Relaxed structures from a DFT study of these cases:
- MoF6 adsorbed on a full inhibitor layer of butylphosphonic acid (bound by BuPO3H2 → PC4H10O3* + ½ H2; 5.6 per nm²) on bare TiN(100)
- the reaction [C4H9O3P]H* + MoF6 → [C4H9O3P]MoF5* + HF at a full inhibitor layer of butylphosphonic acid (bound by BuPO3H2 → PC4H10O3* + ½ H2; 5.6 per nm²) on bare TiN(100)
- the reaction MoF6 → MoF5* + F* at a full inhibitor layer of butylphosphonic acid (bound by BuPO3H2 → PC4H10O3* + ½ H2; 5.6 per nm²) on bare TiN(100)
- MoF6 adsorbed on a full inhibitor layer of butylphosphonic acid (bound by BuPO3H2 → PC4H10O3* + ½ H2; 5.6 per nm²), less one molecule per cell, on bare TiN(100)
- the reaction [C4H9O3P]H* + MoF6 → [C4H9O3P]MoF5* + HF at a full inhibitor layer of butylphosphonic acid (bound by BuPO3H2 → PC4H10O3* + ½ H2; 5.6 per nm²), less one molecule per cell, on bare TiN(100)
- the reaction MoF6 → MoF6* (between the inhibitors) at a full inhibitor layer of butylphosphonic acid (bound by BuPO3H2 → PC4H10O3* + ½ H2; 5.6 per nm²), less one molecule per cell, on bare TiN(100)

They can include metastable forms and reference structures, such as a clean host or a free molecule. Learned potentials proposed many of the starting structures, and made any amorphous part.

A slab (C36F6H90MoN80O27P9Ti80), relaxed in r2SCAN+rVV10 with the first 80 atoms held:
329
Lattice="13.3585 0 0 0 13.3585 0 0 0 30" pbc="T T F"
N 0 0 6
N 6.679 0 6
Ti 4.676 0.668 6
Ti 11.355 0.668 6
N 2.672 1.336 6
N 9.351 1.336 6
Ti 0.668 2.004 6
Ti 7.347 2.004 6
N 5.343 2.672 6
N 12.023 2.672 6
Ti 3.34 3.34 6
Ti 10.019 3.34 6
N 1.336 4.008 6
N 8.015 4.008 6
Ti 6.011 4.676 6
Ti 12.691 4.676 6
N 4.008 5.343 6
N 10.687 5.343 6
Ti 2.004 6.011 6
Ti 8.683 6.011 6
N 0 6.679 6
N 6.679 6.679 6
Ti 4.676 7.347 6
Ti 11.355 7.347 6
N 2.672 8.015 6
N 9.351 8.015 6
Ti 0.668 8.683 6
Ti 7.347 8.683 6
N 5.343 9.351 6
N 12.023 9.351 6
Ti 3.34 10.019 6
Ti 10.019 10.019 6
N 1.336 10.687 6
N 8.015 10.687 6
Ti 6.011 11.355 6
Ti 12.691 11.355 6
N 4.008 12.023 6
N 10.687 12.023 6
Ti 2.004 12.691 6
Ti 8.683 12.691 6
Ti 0 0 8.112
Ti 6.679 0 8.112
N 4.676 0.668 8.112
N 11.355 0.668 8.112
Ti 2.672 1.336 8.112
Ti 9.351 1.336 8.112
N 0.668 2.004 8.112
N 7.347 2.004 8.112
Ti 5.343 2.672 8.112
Ti 12.023 2.672 8.112
N 3.34 3.34 8.112
N 10.019 3.34 8.112
Ti 1.336 4.008 8.112
Ti 8.015 4.008 8.112
N 6.011 4.676 8.112
N 12.691 4.676 8.112
Ti 4.008 5.343 8.112
Ti 10.687 5.343 8.112
N 2.004 6.011 8.112
N 8.683 6.011 8.112
Ti 0 6.679 8.112
Ti 6.679 6.679 8.112
N 4.676 7.347 8.112
N 11.355 7.347 8.112
Ti 2.672 8.015 8.112
Ti 9.351 8.015 8.112
N 0.668 8.683 8.112
N 7.347 8.683 8.112
Ti 5.343 9.351 8.112
Ti 12.023 9.351 8.112
N 3.34 10.019 8.112
N 10.019 10.019 8.112
Ti 1.336 10.687 8.112
Ti 8.015 10.687 8.112
N 6.011 11.355 8.112
N 12.691 11.355 8.112
Ti 4.008 12.023 8.112
Ti 10.687 12.023 8.112
N 2.004 12.691 8.112
N 8.683 12.691 8.112
Ti 4.678 0.672 10.228
Ti 11.358 0.661 10.224
Ti 0.665 2.011 10.233
Ti 7.35 2.003 10.22
Ti 3.339 3.335 10.223
Ti 10.022 3.34 10.219
N 8.013 4.003 10.246
Ti 6.001 4.658 10.216
Ti 12.684 4.677 10.227
N 3.999 5.344 10.245
Ti 1.989 6.016 10.237
Ti 8.695 5.986 10.209
N 6.68 6.68 10.235
Ti 11.376 7.348 10.214
Ti 4.658 7.352 10.217
N 9.349 8.016 10.235
Ti 0.671 8.68 10.229
Ti 7.332 8.714 10.219
Ti 3.349 10.02 10.236
Ti 10.029 10.038 10.214
Ti 6.014 11.349 10.226
Ti 12.693 11.358 10.228
Ti 2.007 12.686 10.226
Ti 8.677 12.683 10.229
N 0.005 0.002 10.26
N 2.67 1.334 10.256
N 9.353 1.333 10.259
N 5.344 2.667 10.259
N 12.022 2.67 10.261
N 1.334 4.011 10.261
N 10.689 5.345 10.25
N 0 6.679 10.269
N 2.668 8.017 10.262
N 5.34 9.35 10.261
N 12.026 9.354 10.26
N 1.338 10.684 10.26
N 8.019 10.689 10.266
N 4.012 12.023 10.265
N 10.687 12.028 10.259
N 6.679 13.357 10.261
Ti 6.682 6.68 12.214
Ti 9.345 8.011 12.211
N 4.67 0.691 12.293
N 11.364 0.652 12.283
N 0.661 2.022 12.316
N 7.355 1.987 12.28
N 3.344 3.327 12.288
N 10.007 3.355 12.282
N 6.007 4.702 12.289
N 12.693 4.667 12.292
Ti 4.001 5.339 12.332
N 1.985 6.031 12.322
N 8.672 6.024 12.327
N 4.69 7.325 12.283
N 11.328 7.373 12.276
N 0.671 8.665 12.29
N 7.358 8.668 12.348
N 3.34 10.029 12.321
N 10.026 9.993 12.276
N 6.029 11.327 12.278
N 12.691 11.376 12.299
N 2.015 12.673 12.29
N 8.675 12.705 12.301
Ti 0.004 0.008 12.369
Ti 6.69 0.006 12.402
Ti 2.678 1.341 12.359
Ti 9.349 1.336 12.368
Ti 5.348 2.679 12.4
Ti 12.024 2.675 12.398
Ti 1.326 4.019 12.365
Ti 8.02 4.022 12.36
Ti 10.664 5.342 12.381
Ti 13.339 6.693 12.428
Ti 2.683 8.008 12.375
Ti 5.364 9.336 12.408
Ti 12.015 9.354 12.405
Ti 1.341 10.684 12.369
Ti 8.013 10.666 12.432
Ti 4.004 12.011 12.401
Ti 10.695 12.022 12.4
O 10.799 5.412 14.337
O 10.512 11.886 14.347
O 6.498 13.237 14.349
O 0.219 0.1 14.441
O 2.515 1.21 14.396
O 9.547 1.414 14.405
O 11.808 2.561 14.358
O 5.567 2.846 14.369
O 7.903 3.895 14.358
O 1.516 4.119 14.449
O 3.795 5.234 14.37
O 12.996 6.676 14.399
O 2.94 8.057 14.448
O 5.227 9.163 14.397
O 12.223 9.497 14.365
O 1.192 10.523 14.398
O 8.254 10.721 14.41
O 4.231 12.111 14.358
H 5.14 5.182 15.055
H 8.868 0.212 15.247
H 3.983 1.117 15.242
P 10.619 2.164 15.227
P 6.612 3.639 15.16
P 2.588 4.87 15.25
P 11.801 6.171 15.206
P 13.299 10.141 15.223
H 2.628 10.425 15.237
P 9.316 11.475 15.217
P 5.301 12.81 15.2
P 1.298 0.832 15.254
H 0.873 2.934 15.29
H 9.326 3.868 15.283
H 2.245 6.98 15.279
P 4.023 8.809 15.261
H 12.915 12.245 15.3
O 6.032 5.051 15.5
O 11.031 7.406 15.821
O 4.647 0.72 15.856
O 0.737 2.144 15.892
O 9.965 3.418 15.888
O 2.02 6.184 15.863
O 3.328 10.082 15.854
O 12.788 11.459 15.901
O 8.742 12.789 15.852
H 12.57 4.192 16.222
H 0.478 8.093 16.238
H 11.314 0.202 16.333
H 7.408 1.794 16.284
H 3.35 2.922 16.344
H 10.237 7.119 16.333
H 6.056 10.854 16.256
H 1.966 12.21 16.348
H 4.808 6.908 16.449
H 9.962 9.506 16.351
C 7.095 2.781 16.649
C 12.42 5.211 16.588
C 0.402 9.118 16.609
C 9.842 10.551 16.647
C 5.858 11.87 16.611
C 11.169 1.238 16.652
C 3.156 3.947 16.669
C 4.579 7.94 16.726
C 1.801 13.237 16.68
H 0.054 5.629 16.775
H 12.158 1.641 16.882
H 4.129 4.384 16.918
H 1.413 9.436 16.877
H 10.843 10.936 16.852
H 6.831 12.3 16.856
H 2.784 0.269 16.951
H 7.998 3.283 17.002
H 5.549 8.382 16.981
F 8.894 6.604 17.17
H 5.19 2.195 17.508
H 2.645 7.625 17.646
H 11.879 8.804 17.635
H 3.977 11.471 17.608
H 9.274 0.936 17.655
H 1.261 3.614 17.662
H 10.607 4.822 17.706
H 13.249 12.93 17.671
C 6.133 2.634 17.826
H 8.02 10.19 17.767
C 4.954 11.893 17.846
C 10.267 1.325 17.885
C 2.258 3.98 17.906
C 11.603 5.225 17.88
C 3.629 8 17.931
C 12.874 9.191 17.854
C 8.976 10.698 17.902
C 0.894 13.281 17.911
F 6.484 5.766 17.986
H 8.762 11.757 18.076
H 4.789 12.932 18.149
H 10.136 2.373 18.171
H 5.926 3.62 18.244
H 2.147 5.017 18.241
H 11.474 6.255 18.226
H 3.494 9.047 18.225
H 12.753 10.236 18.158
H 0.8 0.958 18.257
H 6.963 0.759 18.479
H 12.465 3.396 18.605
H 1.618 11.398 18.646
H 3.01 2.117 18.659
H 0.31 7.37 18.669
F 7.366 8.114 18.711
H 5.804 10.1 18.691
H 11.018 12.864 18.746
H 4.319 6.165 18.81
C 6.765 1.754 18.902
F 8.589 4.561 18.92
Mo 8.007 6.352 18.879
H 9.926 9.074 18.936
C 2.845 3.136 19.031
C 12.3 4.419 18.971
C 0.145 8.405 18.997
C 5.577 11.124 19.006
C 1.475 12.418 19.026
C 10.856 0.547 19.053
H 13.296 4.84 19.141
C 4.143 7.199 19.122
C 9.692 10.125 19.12
H 7.738 2.173 19.171
H 1.139 8.817 19.199
H 10.656 10.636 19.231
H 11.847 0.95 19.292
H 3.835 3.523 19.29
H 6.541 11.577 19.259
H 2.475 12.786 19.28
H 5.118 7.587 19.425
F 9.562 6.929 19.74
H 4.93 1.194 19.927
H 3.727 10.625 20.029
H 8.988 0.169 20.084
H 0.992 2.66 20.061
H 2.23 6.767 20.068
H 11.696 7.965 20.12
H 12.973 11.981 20.056
C 5.911 1.619 20.154
H 10.544 3.951 20.155
C 4.693 11.09 20.245
C 9.975 0.587 20.293
C 1.973 3.09 20.277
C 11.539 4.378 20.287
C 3.197 7.213 20.315
C 12.677 8.415 20.274
C 0.607 12.382 20.275
H 7.963 9.7 20.355
C 8.904 10.246 20.416
F 7.15 6.158 20.523
H 9.832 1.614 20.637
H 5.751 2.594 20.622
H 12.521 9.437 20.63
H 8.68 11.29 20.647
H 4.497 12.097 20.621
H 0.473 0.025 20.691
H 1.81 4.092 20.682
H 11.407 5.382 20.693
H 3.009 8.231 20.667
H 6.391 0.972 20.891
H 12.074 3.78 21.029
H 5.164 10.52 21.047
H 1.056 11.757 21.049
H 10.414 0.014 21.112
H 2.441 2.488 21.058
H 3.623 6.65 21.147
H 13.181 7.861 21.069
H 9.474 9.835 21.253

A slab (C36F6H90MoN80O27P9Ti80, net moment 0.9 μB), relaxed in r2SCAN+rVV10 with the first 80 atoms held:
329
Lattice="13.3585 0 0 0 13.3585 0 0 0 30" pbc="T T F"
N 0 0 6
N 6.679 0 6
Ti 4.676 0.668 6
Ti 11.355 0.668 6
N 2.672 1.336 6
N 9.351 1.336 6
Ti 0.668 2.004 6
Ti 7.347 2.004 6
N 5.343 2.672 6
N 12.023 2.672 6
Ti 3.34 3.34 6
Ti 10.019 3.34 6
N 1.336 4.008 6
N 8.015 4.008 6
Ti 6.011 4.676 6
Ti 12.691 4.676 6
N 4.008 5.343 6
N 10.687 5.343 6
Ti 2.004 6.011 6
Ti 8.683 6.011 6
N 0 6.679 6
N 6.679 6.679 6
Ti 4.676 7.347 6
Ti 11.355 7.347 6
N 2.672 8.015 6
N 9.351 8.015 6
Ti 0.668 8.683 6
Ti 7.347 8.683 6
N 5.343 9.351 6
N 12.023 9.351 6
Ti 3.34 10.019 6
Ti 10.019 10.019 6
N 1.336 10.687 6
N 8.015 10.687 6
Ti 6.011 11.355 6
Ti 12.691 11.355 6
N 4.008 12.023 6
N 10.687 12.023 6
Ti 2.004 12.691 6
Ti 8.683 12.691 6
Ti 0 0 8.112
Ti 6.679 0 8.112
N 4.676 0.668 8.112
N 11.355 0.668 8.112
Ti 2.672 1.336 8.112
Ti 9.351 1.336 8.112
N 0.668 2.004 8.112
N 7.347 2.004 8.112
Ti 5.343 2.672 8.112
Ti 12.023 2.672 8.112
N 3.34 3.34 8.112
N 10.019 3.34 8.112
Ti 1.336 4.008 8.112
Ti 8.015 4.008 8.112
N 6.011 4.676 8.112
N 12.691 4.676 8.112
Ti 4.008 5.343 8.112
Ti 10.687 5.343 8.112
N 2.004 6.011 8.112
N 8.683 6.011 8.112
Ti 0 6.679 8.112
Ti 6.679 6.679 8.112
N 4.676 7.347 8.112
N 11.355 7.347 8.112
Ti 2.672 8.015 8.112
Ti 9.351 8.015 8.112
N 0.668 8.683 8.112
N 7.347 8.683 8.112
Ti 5.343 9.351 8.112
Ti 12.023 9.351 8.112
N 3.34 10.019 8.112
N 10.019 10.019 8.112
Ti 1.336 10.687 8.112
Ti 8.015 10.687 8.112
N 6.011 11.355 8.112
N 12.691 11.355 8.112
Ti 4.008 12.023 8.112
Ti 10.687 12.023 8.112
N 2.004 12.691 8.112
N 8.683 12.691 8.112
Ti 4.677 0.674 10.228
Ti 11.355 0.661 10.225
Ti 0.665 2.008 10.23
Ti 7.353 2.005 10.222
Ti 3.338 3.335 10.223
Ti 10.02 3.34 10.222
Ti 6.002 4.658 10.22
Ti 12.685 4.674 10.225
N 10.69 5.345 10.25
Ti 1.994 6.015 10.233
Ti 8.694 5.985 10.211
N 6.679 6.68 10.233
Ti 11.376 7.346 10.22
Ti 4.657 7.351 10.215
N 9.351 8.015 10.235
Ti 0.676 8.681 10.226
Ti 7.333 8.713 10.216
Ti 3.349 10.022 10.235
Ti 10.026 10.038 10.214
Ti 6.012 11.352 10.223
Ti 12.692 11.36 10.231
Ti 2.009 12.689 10.225
Ti 8.679 12.685 10.228
N 0.004 0.002 10.262
N 6.68 0 10.261
N 2.67 1.336 10.26
N 9.352 1.334 10.262
N 5.344 2.668 10.259
N 12.021 2.669 10.262
N 1.335 4.01 10.259
N 8.013 4.004 10.252
N 4.002 5.343 10.25
N 0.002 6.678 10.262
N 2.67 8.018 10.261
N 5.34 9.35 10.258
N 12.027 9.354 10.253
N 1.339 10.686 10.258
N 8.017 10.69 10.263
N 4.011 12.025 10.266
N 10.687 12.027 10.26
Ti 6.683 6.68 12.211
Ti 9.345 8.012 12.211
N 11.362 0.649 12.284
N 4.671 0.694 12.29
N 0.656 2.023 12.303
N 7.355 1.988 12.284
N 3.345 3.328 12.288
N 10.008 3.356 12.288
N 6.003 4.7 12.297
N 12.691 4.662 12.288
Ti 4.002 5.341 12.347
N 1.993 6.03 12.317
N 8.674 6.026 12.329
N 4.692 7.325 12.281
N 11.331 7.369 12.295
N 0.674 8.667 12.291
N 7.358 8.668 12.342
N 3.341 10.033 12.32
N 10.025 9.992 12.277
N 6.024 11.33 12.276
N 12.69 11.371 12.312
N 2.015 12.674 12.285
N 8.676 12.705 12.3
Ti -0.001 0.001 12.374
Ti 6.694 0.002 12.398
Ti 2.68 1.344 12.39
Ti 9.348 1.341 12.38
Ti 5.351 2.684 12.379
Ti 12.025 2.674 12.401
Ti 1.329 4.018 12.367
Ti 8.021 4.022 12.389
Ti 10.667 5.348 12.363
Ti 13.349 6.687 12.405
Ti 2.682 8.01 12.373
Ti 5.362 9.341 12.401
Ti 12.028 9.359 12.351
Ti 1.342 10.683 12.36
Ti 8.011 10.663 12.423
Ti 4.004 12.021 12.413
Ti 10.689 12.017 12.403
O 2.479 1.236 14.349
O 11.819 2.54 14.348
O 7.864 3.917 14.335
O 6.512 13.23 14.336
O 0.211 0.092 14.443
O 9.543 1.424 14.421
O 5.563 2.823 14.432
O 1.519 4.125 14.434
O 3.815 5.218 14.387
O 10.807 5.411 14.392
O 13.062 6.61 14.363
O 2.942 8.061 14.44
O 5.229 9.174 14.38
O 12.234 9.479 14.418
O 1.188 10.537 14.399
O 8.226 10.717 14.395
O 10.498 11.861 14.35
O 4.215 12.166 14.368
P 1.303 0.844 15.236
P 10.636 2.152 15.236
P 6.646 3.621 15.204
H 5.175 5.164 15.151
P 11.827 6.245 15.189
H 11.491 8.358 15.175
P 4.026 8.82 15.245
H 2.64 10.444 15.22
P 9.297 11.448 15.211
P 5.307 12.842 15.202
H 8.87 0.187 15.274
H 4.948 1.595 15.286
H 0.839 2.933 15.287
H 10.122 4.231 15.304
P 2.594 4.854 15.253
H 2.249 6.962 15.28
P 13.321 10.174 15.253
H 12.933 12.279 15.302
O 6.029 4.996 15.649
O 11.093 7.558 15.638
O 3.334 10.095 15.836
O 4.773 0.799 15.863
O 0.719 2.143 15.885
O 10.074 3.442 15.906
O 2.034 6.172 15.869
O 12.78 11.487 15.901
O 8.738 12.757 15.867
H 5.976 10.837 16.233
H 11.278 0.149 16.306
H 7.432 1.745 16.309
H 3.268 2.875 16.347
H 12.583 4.362 16.32
H 0.57 8.146 16.281
H 9.93 9.439 16.274
H 2.029 12.243 16.332
H 4.824 6.929 16.43
C 11.15 1.181 16.641
C 0.433 9.167 16.649
C 9.794 10.468 16.611
C 5.817 11.856 16.597
C 7.161 2.747 16.663
C 3.122 3.909 16.671
C 12.369 5.385 16.651
C 4.592 7.96 16.705
C 1.845 13.269 16.658
H 6.802 12.256 16.847
H 2.823 0.335 16.896
H 12.142 1.568 16.887
H 4.11 4.305 16.926
H 13.339 5.836 16.88
H 1.423 9.528 16.938
H 10.776 10.857 16.891
H 8.085 3.235 16.976
H 5.561 8.407 16.956
H 9.245 0.896 17.638
H 5.237 2.268 17.557
H 2.672 7.608 17.64
H 11.895 8.779 17.639
H 7.912 10.018 17.585
H 3.935 11.498 17.61
H 1.224 3.622 17.679
H 10.492 4.995 17.694
H 13.303 12.948 17.661
C 8.861 10.506 17.824
C 4.922 11.9 17.838
C 10.246 1.256 17.875
C 6.204 2.673 17.851
C 2.226 3.986 17.91
C 11.492 5.371 17.906
C 3.649 8.011 17.912
C 12.874 9.198 17.876
C 0.946 13.307 17.896
H 8.636 11.546 18.081
H 4.785 12.942 18.147
H 0.843 0.984 18.238
H 10.143 2.298 18.194
H 6.042 3.677 18.246
H 2.126 5.031 18.22
H 3.493 9.054 18.206
H 12.714 10.237 18.184
H 11.368 6.388 18.288
H 7.002 0.795 18.522
H 12.353 3.504 18.509
F 7.315 7.037 18.586
H 1.69 11.435 18.639
H 2.998 2.145 18.701
H 4.464 6.208 18.74
H 0.339 7.392 18.701
H 5.753 10.089 18.656
H 10.99 12.757 18.658
F 8.441 4.654 18.784
H 9.713 8.772 18.765
C 6.799 1.79 18.944
C 10.82 0.423 19.015
C 12.17 4.491 18.957
C 0.141 8.421 19.03
C 9.504 9.815 19.021
C 5.543 11.113 18.988
C 1.531 12.454 19.016
C 2.817 3.169 19.054
C 4.216 7.219 19.081
H 7.767 2.204 19.24
H 13.162 4.905 19.172
H 10.472 10.29 19.221
H 6.516 11.55 19.234
H 11.806 0.818 19.285
H 3.797 3.576 19.319
H 1.121 8.854 19.258
H 2.524 12.835 19.276
H 5.166 7.663 19.387
H 4.937 1.225 19.913
F 6.082 5.048 20.01
Mo 7.766 5.915 20.027
H 2.338 6.657 20.024
H 3.706 10.613 20.031
H 13.031 11.987 20.035
H 8.946 13.326 20.006
H 0.949 2.695 20.059
H 10.418 3.878 20.077
F 9.449 6.772 20.058
H 11.667 7.937 20.101
H 7.684 9.374 20.111
C 9.923 0.395 20.244
C 5.91 1.655 20.171
C 4.677 11.071 20.237
C 1.924 3.134 20.286
C 11.398 4.322 20.254
C 3.287 7.138 20.281
C 12.638 8.402 20.283
C 8.646 9.862 20.274
C 0.656 12.408 20.259
H 9.757 1.402 20.634
H 5.736 2.629 20.632
H 12.457 9.417 20.648
H 8.458 10.893 20.588
H 4.494 12.076 20.626
H 0.5 0.05 20.669
H 1.75 4.14 20.674
H 11.231 5.28 20.747
H 3.056 8.131 20.676
H 6.372 1.007 20.92
H 11.944 3.675 20.945
H 5.158 10.489 21.025
H 1.112 11.796 21.039
H 10.364 13.153 21.042
H 2.382 2.546 21.084
H 3.753 6.561 21.081
H 13.13 7.847 21.084
H 9.133 9.339 21.098
F 7.03 7.187 21.175
F 8.305 4.746 21.364
